Relaxed crystal structures

Lu2In3P5 (R-3m), relaxed in r2SCAN+rVV10:
{"group": "R-3m", "cell": {"a": 3.86, "c": 48.43}, "sites": [["Lu", "6c", 0, 0, 0.1337], ["In", "3a", 0, 0, 0], ["In", "6c", 0, 0, 0.0668], ["P", "3b", 0, 0, 0.5], ["P", "6c", 0, 0, 0.2336], ["P", "6c", 0, 0, 0.3669]]}

Lu2In3P5 (R3m), relaxed in r2SCAN+rVV10:
{"group": "R3m", "cell": {"a": 4.064, "c": 50.117}, "sites": [["Lu", "3a", 0, 0, 0.6937], ["Lu", "3a", 0, 0, 0.0895], ["In", "3a", 0, 0, 0.4824], ["In", "3a", 0, 0, 0.2179], ["In", "3a", 0, 0, 0.9535], ["P", "3a", 0, 0, 0.0028], ["P", "3a", 0, 0, 0.3965], ["P", "3a", 0, 0, 0.7928], ["P", "3a", 0, 0, 0.5321], ["P", "3a", 0, 0, 0.2676]]}

Lu2In3P5 (P3m1), relaxed in r2SCAN+rVV10:
{"group": "P3m1", "cell": {"a": 4.047, "c": 132.638}, "sites": [["Lu", "1c", "2/3", "1/3", 0.0101], ["Lu", "1a", 0, 0, 0.0338], ["Lu", "1b", "1/3", "2/3", 0.0571], ["Lu", "1c", "2/3", "1/3", 0.0805], ["Lu", "1a", 0, 0, 0.1038], ["Lu", "1b", "1/3", "2/3", 0.1271], ["Lu", "1c", "2/3", "1/3", 0.1505], ["Lu", "1a", 0, 0, 0.1738], ["Lu", "1b", "1/3", "2/3", 0.1971], ["Lu", "1c", "2/3", "1/3", 0.2204], ["Lu", "1a", 0, 0, 0.2437], ["Lu", "1b", "1/3", "2/3", 0.267], ["Lu", "1c", "2/3", "1/3", 0.2902], ["Lu", "1a", 0, 0, 0.3134], ["Lu", "1b", "1/3", "2/3", 0.3363], ["Lu", "1c", "2/3", "1/3", 0.3589], ["In", "1a", 0, 0, 0.381], ["In", "1c", "2/3", "1/3", 0.4071], ["In", "1b", "1/3", "2/3", 0.4332], ["In", "1a", 0, 0, 0.4593], ["In", "1c", "2/3", "1/3", 0.4854], ["In", "1b", "1/3", "2/3", 0.5114], ["In", "1a", 0, 0, 0.5375], ["In", "1c", "2/3", "1/3", 0.5636], ["In", "1b", "1/3", "2/3", 0.5896], ["In", "1a", 0, 0, 0.6157], ["In", "1c", "2/3", "1/3", 0.6418], ["In", "1b", "1/3", "2/3", 0.6679], ["In", "1a", 0, 0, 0.6939], ["In", "1c", "2/3", "1/3", 0.72], ["In", "1b", "1/3", "2/3", 0.746], ["In", "1a", 0, 0, 0.7721], ["In", "1c", "2/3", "1/3", 0.7982], ["In", "1b", "1/3", "2/3", 0.8242], ["In", "1a", 0, 0, 0.8503], ["In", "1c", "2/3", "1/3", 0.8764], ["In", "1b", "1/3", "2/3", 0.9025], ["In", "1a", 0, 0, 0.9285], ["In", "1c", "2/3", "1/3", 0.9547], ["In", "1a", 0, 0, 0.9811], ["P", "1a", 0, 0, -0.0002], ["P", "1b", "1/3", "2/3", 0.0225], ["P", "1c", "2/3", "1/3", 0.0456], ["P", "1a", 0, 0, 0.0689], ["P", "1b", "1/3", "2/3", 0.0922], ["P", "1c", "2/3", "1/3", 0.1155], ["P", "1a", 0, 0, 0.1388], ["P", "1b", "1/3", "2/3", 0.1621], ["P", "1c", "2/3", "1/3", 0.1854], ["P", "1a", 0, 0, 0.2087], ["P", "1b", "1/3", "2/3", 0.232], ["P", "1c", "2/3", "1/3", 0.2554], ["P", "1a", 0, 0, 0.2787], ["P", "1b", "1/3", "2/3", 0.302], ["P", "1c", "2/3", "1/3", 0.3253], ["P", "1a", 0, 0, 0.3486], ["P", "1b", "1/3", "2/3", 0.3726], ["P", "1a", 0, 0, 0.4001], ["P", "1c", "2/3", "1/3", 0.4262], ["P", "1b", "1/3", "2/3", 0.4523], ["P", "1a", 0, 0, 0.4784], ["P", "1c", "2/3", "1/3", 0.5044], ["P", "1b", "1/3", "2/3", 0.5305], ["P", "1a", 0, 0, 0.5566], ["P", "1c", "2/3", "1/3", 0.5827], ["P", "1b", "1/3", "2/3", 0.6087], ["P", "1a", 0, 0, 0.6348], ["P", "1c", "2/3", "1/3", 0.6609], ["P", "1b", "1/3", "2/3", 0.6869], ["P", "1a", 0, 0, 0.713], ["P", "1c", "2/3", "1/3", 0.7391], ["P", "1b", "1/3", "2/3", 0.7651], ["P", "1a", 0, 0, 0.7912], ["P", "1c", "2/3", "1/3", 0.8173], ["P", "1b", "1/3", "2/3", 0.8433], ["P", "1a", 0, 0, 0.8694], ["P", "1c", "2/3", "1/3", 0.8955], ["P", "1b", "1/3", "2/3", 0.9215], ["P", "1a", 0, 0, 0.9476], ["P", "1c", "2/3", "1/3", 0.9738]]}

Lu2In3P5 (P2/m), relaxed in r2SCAN+rVV10:
{"group": "P2/m", "cell": {"a": 6.971, "b": 4.046, "c": 16.721, "beta": 99.7}, "sites": [["Lu", "2n", 0.8748, 0.5, 0.0933], ["Lu", "2m", 0.371, 0, 0.0963], ["In", "2n", 0.6156, 0.5, 0.2524], ["In", "2n", 0.1932, 0.5, 0.3337], ["In", "2m", 0.7501, 0, 0.4541], ["P", "1a", 0, 0, 0], ["P", "1e", 0.5, 0.5, 0], ["P", "2m", 0.7529, 0, 0.1875], ["P", "2n", 0.2439, 0.5, 0.187], ["P", "2n", 0.5625, 0.5, 0.3972], ["P", "2m", 0.0742, 0, 0.3993]]}

Lu2In3P5 (Pm), relaxed in r2SCAN+rVV10:
{"group": "Pm", "cell": {"a": 6.804, "b": 4.037, "c": 68.469, "beta": 90.84}, "sites": [["Lu", "1a", 0.978, 0, 0.6591], ["Lu", "1b", 0.4683, 0.5, 0.657], ["Lu", "1a", 0.313, 0, 0.7039], ["Lu", "1b", 0.8084, 0.5, 0.7037], ["Lu", "1a", 0.6485, 0, 0.7495], ["Lu", "1b", 0.1482, 0.5, 0.7494], ["Lu", "1a", 0.986, 0, 0.795], ["Lu", "1b", 0.4862, 0.5, 0.7951], ["Lu", "1a", 0.3239, 0, 0.8406], ["Lu", "1b", 0.8241, 0.5, 0.8407], ["Lu", "1a", 0.6621, 0, 0.8863], ["Lu", "1b", 0.1616, 0.5, 0.8862], ["Lu", "1a", 1.0017, 0, 0.932], ["Lu", "1b", 0.4975, 0.5, 0.9318], ["Lu", "1a", 0.343, 0, 0.9787], ["Lu", "1b", 0.8312, 0.5, 0.9767], ["In", "1b", 0.1534, 0.5, 0.0142], ["In", "1b", 0.6001, 0.5, 0.0389], ["In", "1a", 0.0854, 0, 0.0637], ["In", "1a", 0.5951, 0, 0.094], ["In", "1b", 0.0961, 0.5, 0.1153], ["In", "1b", 0.6021, 0.5, 0.1482], ["In", "1a", 0.1036, 0, 0.1677], ["In", "1a", 0.6094, 0, 0.2019], ["In", "1b", 0.1114, 0.5, 0.2205], ["In", "1b", 0.6169, 0.5, 0.2554], ["In", "1a", 0.1193, 0, 0.2736], ["In", "1a", 0.6246, 0, 0.3087], ["In", "1b", 0.1272, 0.5, 0.3267], ["In", "1b", 0.6323, 0.5, 0.3619], ["In", "1a", 0.1351, 0, 0.38], ["In", "1a", 0.64, 0, 0.415], ["In", "1b", 0.1433, 0.5, 0.4334], ["In", "1b", 0.6478, 0.5, 0.4679], ["In", "1a", 0.1519, 0, 0.487], ["In", "1a", 0.6556, 0, 0.5205], ["In", "1b", 0.1616, 0.5, 0.5411], ["In", "1b", 0.6618, 0.5, 0.5723], ["In", "1a", 0.1776, 0, 0.5966], ["In", "1a", 0.6529, 0, 0.6214], ["P", "1a", -0.0151, 0, 0.9992], ["P", "1b", 0.5143, 0.5, 0.0019], ["P", "1b", 0.2382, 0.5, 0.0491], ["P", "1a", 0.7201, 0, 0.0584], ["P", "1a", 0.224, 0, 0.0979], ["P", "1b", 0.7231, 0.5, 0.1129], ["P", "1b", 0.2294, 0.5, 0.1499], ["P", "1a", 0.7303, 0, 0.1668], ["P", "1a", 0.2362, 0, 0.2025], ["P", "1b", 0.7381, 0.5, 0.2204], ["P", "1b", 0.2436, 0.5, 0.2554], ["P", "1a", 0.746, 0, 0.2737], ["P", "1a", 0.2512, 0, 0.3085], ["P", "1b", 0.7539, 0.5, 0.327], ["P", "1b", 0.2589, 0.5, 0.3617], ["P", "1a", 0.7618, 0, 0.3801], ["P", "1a", 0.2667, 0, 0.415], ["P", "1b", 0.7699, 0.5, 0.4331], ["P", "1b", 0.2747, 0.5, 0.4685], ["P", "1a", 0.7785, 0, 0.4859], ["P", "1a", 0.2831, 0, 0.5222], ["P", "1b", 0.7886, 0.5, 0.5381], ["P", "1b", 0.2919, 0.5, 0.5766], ["P", "1a", 0.8063, 0, 0.589], ["P", "1a", 0.2997, 0, 0.6326], ["P", "1b", 0.8213, 0.5, 0.6377], ["P", "1a", 0.6374, 0, 0.6804], ["P", "1b", 0.147, 0.5, 0.6813], ["P", "1a", 0.9783, 0, 0.7263], ["P", "1b", 0.4807, 0.5, 0.7268], ["P", "1a", 0.3167, 0, 0.7721], ["P", "1b", 0.8179, 0.5, 0.7723], ["P", "1a", 0.6547, 0, 0.8178], ["P", "1b", 0.1554, 0.5, 0.8179], ["P", "1a", 0.9923, 0, 0.8634], ["P", "1b", 0.4934, 0.5, 0.8636], ["P", "1a", 0.3295, 0, 0.909], ["P", "1b", 0.8319, 0.5, 0.9094], ["P", "1a", 0.6644, 0, 0.9544], ["P", "1b", 0.1721, 0.5, 0.9554]]}

Lu2In3P5 (Cmc21), relaxed in r2SCAN+rVV10:
{"group": "Cmc2_1", "cell": {"a": 3.951, "b": 32.479, "c": 6.718}, "sites": [["Lu", "4a", 0, 0.8001, 0.0543], ["Lu", "4a", 0, 0.396, 0.25], ["In", "4a", 0, 0.5167, 0.4313], ["In", "4a", 0, 0.1009, 0.242], ["In", "4a", 0, 0.7001, 0.0693], ["P", "4a", 0, 0.7492, -0.2733], ["P", "4a", 0, 0.3505, -0.1049], ["P", "4a", 0, 0.9444, 0.0924], ["P", "4a", 0, 0.5537, 0.0916], ["P", "4a", 0, 0.1536, -0.0949]]}

Lu2In3P5 (Pm), relaxed in r2SCAN+rVV10:
{"group": "Pm", "cell": {"a": 3.993, "b": 4.003, "c": 118.268, "beta": 90.88}, "sites": [["Lu", "1a", 0, 0, 0], ["Lu", "1a", 0.0105, 0, 0.0457], ["Lu", "1a", 0.0311, 0, 0.0918], ["Lu", "1a", 0.0522, 0, 0.1379], ["Lu", "1a", 0.0733, 0, 0.1841], ["Lu", "1a", 0.0944, 0, 0.2303], ["Lu", "1a", 0.1154, 0, 0.2766], ["Lu", "1a", 0.1366, 0, 0.3229], ["Lu", "1b", 0.4999, 0.5, 0.0227], ["Lu", "1b", 0.5207, 0.5, 0.0687], ["Lu", "1b", 0.5416, 0.5, 0.1148], ["Lu", "1b", 0.5627, 0.5, 0.161], ["Lu", "1b", 0.5838, 0.5, 0.2072], ["Lu", "1b", 0.6049, 0.5, 0.2534], ["Lu", "1b", 0.6259, 0.5, 0.2997], ["Lu", "1b", 0.647, 0.5, 0.3461], ["In", "1a", 0.662, 0, 0.382], ["In", "1a", 0.6856, 0, 0.4341], ["In", "1a", 0.7093, 0, 0.4861], ["In", "1a", 0.733, 0, 0.538], ["In", "1a", 0.7567, 0, 0.5899], ["In", "1a", 0.7804, 0, 0.6418], ["In", "1a", 0.8041, 0, 0.6937], ["In", "1a", 0.8278, 0, 0.7456], ["In", "1a", 0.8515, 0, 0.7975], ["In", "1a", 0.8752, 0, 0.8494], ["In", "1a", 0.8989, 0, 0.9013], ["In", "1a", 0.936, 0, 0.9533], ["In", "1b", 0.1739, 0.5, 0.4081], ["In", "1b", 0.1975, 0.5, 0.4601], ["In", "1b", 0.2212, 0.5, 0.512], ["In", "1b", 0.2449, 0.5, 0.5639], ["In", "1b", 0.2516, 0.5, 0.9784], ["In", "1b", 0.2685, 0.5, 0.6158], ["In", "1b", 0.2922, 0.5, 0.6678], ["In", "1b", 0.3159, 0.5, 0.7197], ["In", "1b", 0.3396, 0.5, 0.7716], ["In", "1b", 0.3634, 0.5, 0.8235], ["In", "1b", 0.3871, 0.5, 0.8754], ["In", "1b", 0.4083, 0.5, 0.9273], ["P", "1a", 0.0005, 0, 0.0223], ["P", "1a", 0.0207, 0, 0.0685], ["P", "1a", 0.0416, 0, 0.1148], ["P", "1a", 0.0627, 0, 0.161], ["P", "1a", 0.0838, 0, 0.2072], ["P", "1a", 0.1049, 0, 0.2534], ["P", "1a", 0.1259, 0, 0.2996], ["P", "1a", 0.1469, 0, 0.3458], ["P", "1a", 0.1681, 0, 0.3953], ["P", "1a", 0.1916, 0, 0.4472], ["P", "1a", 0.2153, 0, 0.4991], ["P", "1a", 0.239, 0, 0.551], ["P", "1a", 0.2627, 0, 0.6029], ["P", "1a", 0.2863, 0, 0.6548], ["P", "1a", 0.31, 0, 0.7067], ["P", "1a", 0.3337, 0, 0.7586], ["P", "1a", 0.3574, 0, 0.8106], ["P", "1a", 0.3812, 0, 0.8625], ["P", "1a", 0.4048, 0, 0.9144], ["P", "1a", 0.438, 0, 0.9667], ["P", "1b", 0.5105, 0.5, 0.0454], ["P", "1b", 0.5101, 0.5, 0.9993], ["P", "1b", 0.5311, 0.5, 0.0917], ["P", "1b", 0.5522, 0.5, 0.1379], ["P", "1b", 0.5733, 0.5, 0.1841], ["P", "1b", 0.5943, 0.5, 0.2303], ["P", "1b", 0.6154, 0.5, 0.2765], ["P", "1b", 0.6364, 0.5, 0.3226], ["P", "1b", 0.6566, 0.5, 0.3693], ["P", "1b", 0.6799, 0.5, 0.4212], ["P", "1b", 0.7035, 0.5, 0.4732], ["P", "1b", 0.7271, 0.5, 0.5251], ["P", "1b", 0.7508, 0.5, 0.577], ["P", "1b", 0.7745, 0.5, 0.6289], ["P", "1b", 0.7982, 0.5, 0.6808], ["P", "1b", 0.8219, 0.5, 0.7327], ["P", "1b", 0.8456, 0.5, 0.7846], ["P", "1b", 0.8693, 0.5, 0.8365], ["P", "1b", 0.893, 0.5, 0.8884], ["P", "1b", 0.9142, 0.5, 0.9403]]}

Lu2In3P5 (Cmc21), relaxed in r2SCAN+rVV10:
{"group": "Cmc2_1", "cell": {"a": 4.234, "b": 37.362, "c": 6.775}, "sites": [["Lu", "4a", 0, 0.7327, 0.385], ["Lu", "4a", 0, 0.9344, 0.3873], ["In", "4a", 0, 0.3349, 0.3801], ["In", "4a", 0, 0.5347, 0.3768], ["In", "4a", 0, 0.1327, 0.3805], ["P", "4a", 0, 0.7307, -0.0062], ["P", "4a", 0, 0.3355, 0.0031], ["P", "4a", 0, 0.9327, -0.0048], ["P", "4a", 0, 0.5297, 0.0013], ["P", "4a", 0, 0.1336, 0.0036]]}

Lu2In3P5 (P3m1), no spin, relaxed in r2SCAN+rVV10:
{"group": "P3m1", "cell": {"a": 4.231, "c": 34.473}, "sites": [["P", "1a", 0, 0, 0], ["Lu", "1b", "1/3", "2/3", 0.0262], ["P", "1b", "1/3", "2/3", 0.1027], ["Lu", "1a", 0, 0, 0.1291], ["P", "1a", 0, 0, 0.2055], ["Lu", "1b", "1/3", "2/3", 0.2316], ["P", "1b", "1/3", "2/3", 0.308], ["Lu", "1a", 0, 0, 0.3345], ["P", "1a", 0, 0, 0.4119], ["In", "1b", "1/3", "2/3", 0.4363], ["P", "1b", "1/3", "2/3", 0.5107], ["In", "1a", 0, 0, 0.5341], ["P", "1a", 0, 0, 0.6086], ["In", "1b", "1/3", "2/3", 0.6321], ["P", "1b", "1/3", "2/3", 0.7065], ["In", "1a", 0, 0, 0.73], ["P", "1a", 0, 0, 0.8044], ["In", "1b", "1/3", "2/3", 0.8279], ["P", "1b", "1/3", "2/3", 0.9024], ["In", "1a", 0, 0, 0.926]]}

Lu2In3P5 (Pm), no spin, relaxed in r2SCAN+rVV10:
{"group": "Pm", "cell": {"a": 6.813, "b": 4.049, "c": 34.18, "beta": 95.4}, "sites": [["Lu", "1a", 0.326, 0, 0.9573], ["Lu", "1b", 0.8124, 0.5, 0.9533], ["Lu", "1a", 0.9477, 0, 0.8636], ["Lu", "1b", 0.4427, 0.5, 0.8631], ["Lu", "1a", 0.2029, 0, 0.6818], ["Lu", "1b", 0.6914, 0.5, 0.6777], ["Lu", "1a", 0.574, 0, 0.7718], ["Lu", "1b", 0.0684, 0.5, 0.7714], ["In", "1b", 0.1648, 0.5, 0.0287], ["In", "1b", 0.6308, 0.5, 0.078], ["In", "1a", 0.1366, 0, 0.1284], ["In", "1a", 0.6698, 0, 0.1881], ["In", "1b", 0.1891, 0.5, 0.2323], ["In", "1b", 0.72, 0.5, 0.2962], ["In", "1a", 0.2396, 0, 0.3382], ["In", "1a", 0.7695, 0, 0.4027], ["In", "1b", 0.2919, 0.5, 0.4457], ["In", "1b", 0.8169, 0.5, 0.5073], ["In", "1a", 0.3518, 0, 0.5565], ["In", "1a", 0.8476, 0, 0.606], ["P", "1a", 0.9847, 0, 0.9986], ["P", "1b", 0.5151, 0.5, 0.0036], ["P", "1b", 0.2778, 0.5, 0.0991], ["P", "1a", 0.7673, 0, 0.1167], ["P", "1a", 0.3031, 0, 0.1972], ["P", "1b", 0.8139, 0.5, 0.2255], ["P", "1b", 0.3505, 0.5, 0.302], ["P", "1a", 0.8647, 0, 0.3327], ["P", "1a", 0.6276, 0, 0.9082], ["P", "1b", 0.1368, 0.5, 0.9105], ["P", "1a", 0.4001, 0, 0.4085], ["P", "1b", 0.9164, 0.5, 0.4382], ["P", "1b", 0.4514, 0.5, 0.5168], ["P", "1a", 0.9746, 0, 0.5407], ["P", "1a", 0.5041, 0, 0.6288], ["P", "1b", 0.0289, 0.5, 0.6389], ["P", "1a", 0.879, 0, 0.7246], ["P", "1b", 0.3899, 0.5, 0.7267], ["P", "1a", 0.2556, 0, 0.8167], ["P", "1b", 0.7609, 0.5, 0.8183]]}

Lu2In3P5 (P21/c), relaxed in r2SCAN+rVV10:
{"group": "P2_1/c", "cell": {"a": 60.913, "b": 3.992, "c": 7.577, "beta": 90.8}, "sites": [["Lu", "4e", 0.0224, 0.25, 0.1275], ["Lu", "4e", 0.0674, 0.7501, 0.3826], ["Lu", "4e", 0.1122, 0.2499, 0.1377], ["Lu", "4e", 0.1577, 0.7465, 0.8923], ["In", "4e", 0.201, 0.2452, 0.6499], ["In", "4e", 0.2469, 0.5684, 0.8798], ["In", "4e", 0.3025, 0.0177, 0.6969], ["In", "4e", 0.3581, 0.5058, 0.5223], ["In", "4e", 0.4137, 0.0019, 0.3476], ["In", "4e", 0.4692, 0.5004, 0.1756], ["P", "4e", 0.0226, 0.75, 0.3775], ["P", "4e", 0.0677, 0.25, 0.1326], ["P", "4e", 0.1131, 0.7499, 0.8877], ["P", "4e", 0.1578, 0.2498, 0.1423], ["P", "4e", 0.2062, 0.7432, 0.9023], ["P", "4e", 0.2608, 0.0568, 0.6987], ["P", "4e", 0.3165, 0.5153, 0.521], ["P", "4e", 0.3721, 0.0049, 0.3466], ["P", "4e", 0.4277, 0.5016, 0.1719], ["P", "4e", 0.482, 0.0003, 0.9975]]}
